Relaxed structures: Pm-3m FeNi3(110) on Pmc21 ScAlN2(110) [wurtzite (10-10)]

2 cells of FeNi3(110) on 1 of ScAlN2(110), with [1-10] along [001]; the film is strained by −0.4% and −3.2% in the plane and +2.0% along its normal. The learned potential PET-MAD placed the film on the substrate, for up to three pairs of terminations. DFT then relaxed up to 6 Å on each side of the interface, with the rest of the substrate held and the rest of the film rigid, and the same atoms of each slab alone.

The interface (14 Al, 10 Fe, 28 N, 30 Ni and 14 Sc atoms), relaxed in r2SCAN+rVV10:
96
Lattice="4.9339 0 0 0 6.7844 0 0 0 44.8" pbc="T T F"
Sc 2.516 4.677 6.528
N 4.404 1.122 6.644
N 4.497 4.73 6.686
Al 2.668 1.223 7.009
Sc 4.923 2.88 7.517
Al 0.035 6.357 7.493
N 1.935 6.409 7.46
N 2.164 2.896 7.622
N 4.436 2.754 9.546
Al 2.566 2.873 9.539
Sc 2.455 6.293 9.487
N 4.607 6.376 9.456
N 1.969 1.298 10.35
Al 0.078 1.21 10.42
N 2.157 4.477 10.507
Sc 4.924 4.517 10.462
Sc 2.464 1.184 12.347
N 4.626 1.225 12.324
Al 2.559 4.495 12.393
N 4.437 4.391 12.451
Al 0.092 2.847 13.318
N 1.97 2.951 13.26
N 2.159 6.117 13.387
Sc 4.931 6.158 13.364
Sc 2.464 2.81 15.244
N 4.626 2.852 15.22
N 4.437 6.018 15.347
Al 2.559 6.121 15.289
Al 0.092 4.473 16.215
N 1.97 4.577 16.156
N 2.159 0.959 16.283
Sc 4.931 1 16.26
Sc 2.464 4.436 18.14
N 4.626 4.478 18.117
N 4.437 0.86 18.244
Al 2.559 0.963 18.185
Al 0.092 6.1 19.111
N 1.97 6.203 19.053
N 2.159 2.585 19.18
Sc 4.931 2.627 19.156
Sc 2.449 6.083 21.042
N 4.609 6.117 20.997
N 4.428 2.508 21.128
Al 2.547 2.597 21.078
Al 0.08 0.95 21.971
N 1.962 1.061 21.969
Sc 4.912 4.28 22.02
N 2.126 4.219 22.052
N 4.582 0.951 23.837
Sc 2.425 0.951 23.976
Al 2.508 4.246 23.954
N 4.381 4.151 23.994
Al 0.044 2.567 24.738
N 1.904 2.736 24.877
N 2.078 5.861 24.868
Sc 4.826 5.929 24.93
Fe 1.944 2.709 26.79
Fe 2.071 6 26.81
Ni 4.394 2.71 27.054
Ni 4.468 6.061 27.202
Ni 0.751 1.011 28.127
Ni 3.175 1 28.148
Ni 0.749 4.349 28.184
Ni 3.182 4.354 28.212
Ni 1.959 2.667 29.432
Ni 1.947 6.081 29.403
Fe 4.432 2.659 29.489
Fe 4.415 6.078 29.533
Ni 0.725 0.98 30.722
Ni 3.175 0.981 30.722
Ni 0.722 4.37 30.718
Ni 3.177 4.367 30.722
Fe 1.946 2.676 31.971
Ni 4.414 2.675 31.978
Fe 1.947 6.065 31.961
Ni 4.414 6.066 31.986
Ni 0.712 0.978 33.234
Ni 3.179 0.978 33.234
Ni 0.712 4.37 33.234
Ni 3.179 4.37 33.234
Ni 1.946 2.674 34.498
Fe 4.413 2.674 34.498
Ni 1.946 6.067 34.498
Fe 4.413 6.067 34.498
Ni 0.712 0.978 35.762
Ni 3.179 0.978 35.762
Ni 0.712 4.37 35.762
Ni 3.179 4.37 35.762
Fe 1.946 2.674 37.026
Ni 4.413 2.674 37.026
Fe 1.946 6.067 37.026
Ni 4.413 6.067 37.026
Ni 0.712 0.978 38.29
Ni 3.179 0.978 38.29
Ni 0.712 4.37 38.29
Ni 3.179 4.37 38.29

The strained slab of Pm-3m FeNi3(110) alone (10 Fe and 30 Ni atoms), relaxed in r2SCAN+rVV10:
40
Lattice="4.9339 0 0 0 6.7844 0 0 0 25.6" pbc="T T F"
Fe 1.934 2.674 7.206
Ni 4.401 2.674 7.228
Fe 1.934 6.066 7.206
Ni 4.401 6.066 7.228
Ni 0.706 0.978 8.347
Ni 3.163 0.978 8.347
Ni 0.706 4.37 8.347
Ni 3.163 4.37 8.347
Ni 1.934 2.674 9.638
Ni 1.934 6.066 9.638
Fe 4.401 2.674 9.654
Fe 4.401 6.066 9.654
Ni 0.702 0.978 10.912
Ni 3.166 0.978 10.912
Ni 0.702 4.37 10.912
Ni 3.166 4.37 10.912
Fe 1.934 2.674 12.175
Ni 4.401 2.674 12.173
Fe 1.934 6.066 12.175
Ni 4.401 6.066 12.173
Ni 0.7 0.978 13.432
Ni 3.167 0.978 13.432
Ni 0.7 4.37 13.432
Ni 3.167 4.37 13.432
Ni 1.934 2.674 14.696
Fe 4.401 2.674 14.696
Ni 1.934 6.066 14.696
Fe 4.401 6.066 14.696
Ni 0.7 0.978 15.96
Ni 3.167 0.978 15.96
Ni 0.7 4.37 15.96
Ni 3.167 4.37 15.96
Fe 1.934 2.674 17.224
Ni 4.401 2.674 17.224
Fe 1.934 6.066 17.224
Ni 4.401 6.066 17.224
Ni 0.7 0.978 18.488
Ni 3.167 0.978 18.488
Ni 0.7 4.37 18.488
Ni 3.167 4.37 18.488

The interface (14 Al, 10 Fe, 28 N, 30 Ni and 14 Sc atoms), relaxed in r2SCAN+rVV10:
96
Lattice="4.9339 0 0 0 6.7844 0 0 0 44.8" pbc="T T F"
Sc 2.516 4.677 6.588
N 4.404 1.122 6.704
N 4.497 4.73 6.747
Al 2.668 1.223 7.069
N 1.935 6.409 7.52
Sc 4.923 2.88 7.577
Al 0.035 6.357 7.553
N 2.164 2.896 7.682
Sc 2.455 6.293 9.547
N 4.607 6.376 9.516
N 4.436 2.754 9.605
Al 2.566 2.873 9.599
N 1.969 1.298 10.41
Al 0.078 1.21 10.48
Sc 4.924 4.517 10.522
N 2.157 4.477 10.567
Sc 2.464 1.184 12.407
N 4.626 1.225 12.384
N 4.437 4.391 12.511
Al 2.559 4.495 12.453
N 1.97 2.951 13.32
Al 0.092 2.847 13.378
N 2.159 6.117 13.447
Sc 4.931 6.158 13.423
Sc 2.464 2.81 15.304
N 4.626 2.852 15.28
Al 2.559 6.121 15.349
N 4.437 6.018 15.407
N 1.97 4.577 16.216
N 2.159 0.959 16.343
Sc 4.931 1 16.32
Al 0.092 4.473 16.274
Al 2.559 0.963 18.245
Sc 2.464 4.436 18.2
N 4.626 4.478 18.177
N 4.437 0.86 18.303
N 1.97 6.203 19.113
N 2.159 2.585 19.239
Sc 4.931 2.627 19.216
Al 0.092 6.1 19.171
Sc 2.469 6.088 21.12
N 4.633 6.121 21.062
N 4.449 2.501 21.182
Al 2.567 2.591 21.161
Al 0.121 0.956 22.029
N 2.006 1.058 22.079
Sc 0.01 4.272 22.059
N 2.159 4.22 22.166
N 4.654 0.977 23.882
N 4.447 4.146 24.02
Sc 2.484 0.97 24.139
Al 2.568 4.249 24.105
Al 0.086 2.578 24.797
Sc 4.927 5.938 24.88
N 2.005 2.75 25.132
N 2.212 5.875 25.075
Ni 3.437 2.648 26.735
Ni 1.109 2.664 26.888
Ni 1.193 6.018 26.936
Ni 3.45 6.018 26.864
Fe 4.768 0.955 27.959
Fe 4.768 4.329 27.991
Ni 2.325 0.974 28.147
Ni 2.327 4.312 28.175
Ni 1.073 2.638 29.349
Ni 3.585 2.636 29.32
Ni 1.073 6.042 29.338
Ni 3.58 6.042 29.321
Fe 2.335 0.947 30.582
Ni 4.8 0.947 30.595
Fe 2.335 4.339 30.585
Ni 4.8 4.34 30.592
Ni 3.571 2.643 31.845
Ni 1.105 6.035 31.848
Ni 3.57 6.035 31.844
Ni 1.105 2.643 31.852
Ni 2.339 0.947 33.101
Fe 4.806 0.947 33.101
Ni 2.339 4.339 33.101
Fe 4.806 4.339 33.101
Ni 1.105 2.643 34.365
Ni 3.572 2.643 34.365
Ni 1.105 6.035 34.365
Ni 3.572 6.035 34.365
Fe 2.339 0.947 35.629
Ni 4.806 0.947 35.629
Fe 2.339 4.339 35.629
Ni 4.806 4.339 35.629
Ni 1.105 2.643 36.893
Ni 3.572 2.643 36.893
Ni 1.105 6.035 36.893
Ni 3.572 6.035 36.893
Ni 2.339 0.947 38.157
Fe 4.806 0.947 38.157
Ni 2.339 4.339 38.157
Fe 4.806 4.339 38.157

The strained slab of Pm-3m FeNi3(110) alone (10 Fe and 30 Ni atoms), relaxed in r2SCAN+rVV10:
40
Lattice="4.9339 0 0 0 6.7844 0 0 0 25.6" pbc="T T F"
Ni 1.114 2.643 7.212
Ni 3.59 2.643 7.212
Ni 1.114 6.035 7.212
Ni 3.59 6.035 7.212
Fe 4.819 0.947 8.348
Fe 4.819 4.339 8.348
Ni 2.352 0.947 8.387
Ni 2.352 4.339 8.387
Ni 1.116 2.643 9.658
Ni 3.589 2.643 9.658
Ni 1.116 6.035 9.658
Ni 3.589 6.035 9.658
Fe 2.352 0.947 10.902
Ni 4.819 0.947 10.914
Fe 2.352 4.339 10.902
Ni 4.819 4.339 10.914
Ni 1.121 2.643 12.171
Ni 3.583 2.643 12.171
Ni 1.121 6.035 12.171
Ni 3.583 6.035 12.171
Ni 2.352 0.947 13.432
Fe 4.819 0.947 13.432
Ni 2.352 4.339 13.432
Fe 4.819 4.339 13.432
Ni 1.119 2.643 14.696
Ni 3.586 2.643 14.696
Ni 1.119 6.035 14.696
Ni 3.586 6.035 14.696
Fe 2.352 0.947 15.96
Ni 4.819 0.947 15.96
Fe 2.352 4.339 15.96
Ni 4.819 4.339 15.96
Ni 1.119 2.643 17.224
Ni 3.586 2.643 17.224
Ni 1.119 6.035 17.224
Ni 3.586 6.035 17.224
Ni 2.352 0.947 18.488
Fe 4.819 0.947 18.488
Ni 2.352 4.339 18.488
Fe 4.819 4.339 18.488
